Relaxed crystal structures

KZn11 (I41/amd), relaxed in r2SCAN:
{"group": "I4_1/amd", "origin": 2, "cell": {"a": 10.632, "c": 6.825}, "sites": [["K", "4a", 0, 0.75, 0.125], ["Zn", "4b", 0, 0.25, 0.375], ["Zn", "8d", 0, 0, 0.5], ["Zn", "32i", 0.1227, 0.0424, 0.1831]]}

Li11Sr (I41/amd), relaxed in r2SCAN:
{"group": "I4_1/amd", "origin": 2, "cell": {"a": 12.171, "c": 7.864}, "sites": [["Li", "4a", 0, 0.75, 0.125], ["Li", "8c", 0, 0, 0], ["Li", "32i", 0.1239, 0.0457, 0.6821], ["Sr", "4b", 0, 0.25, 0.375]]}

Zn11Pb (I41/amd), relaxed in r2SCAN:
{"group": "I4_1/amd", "origin": 2, "cell": {"a": 10.644, "c": 6.77}, "sites": [["Zn", "4a", 0, 0.75, 0.125], ["Zn", "8c", 0, 0, 0], ["Zn", "32i", 0.1226, 0.0439, 0.6818], ["Pb", "4b", 0, 0.25, 0.375]]}

NaZn11 (I41/amd), relaxed in r2SCAN:
{"group": "I4_1/amd", "origin": 2, "cell": {"a": 10.542, "c": 6.734}, "sites": [["Na", "4a", 0, 0.75, 0.125], ["Zn", "4b", 0, 0.25, 0.375], ["Zn", "8d", 0, 0, 0.5], ["Zn", "32i", 0.1217, 0.0436, 0.181]]}

ThZn11 (I41/amd), relaxed in r2SCAN:
{"group": "I4_1/amd", "origin": 2, "cell": {"a": 10.46, "c": 6.826}, "sites": [["Th", "4a", 0, 0.75, 0.125], ["Zn", "4b", 0, 0.25, 0.375], ["Zn", "8d", 0, 0, 0.5], ["Zn", "32i", 0.1223, 0.0448, 0.178]]}

CaZn11 (I41/amd), relaxed in PBEsol:
{"group": "I4_1/amd", "origin": 2, "cell": {"a": 10.452, "c": 6.696}, "sites": [["Ca", "4a", 0, 0.75, 0.125], ["Zn", "4b", 0, 0.25, 0.375], ["Zn", "8d", 0, 0, 0.5], ["Zn", "32i", 0.1217, 0.0444, 0.1784]]}
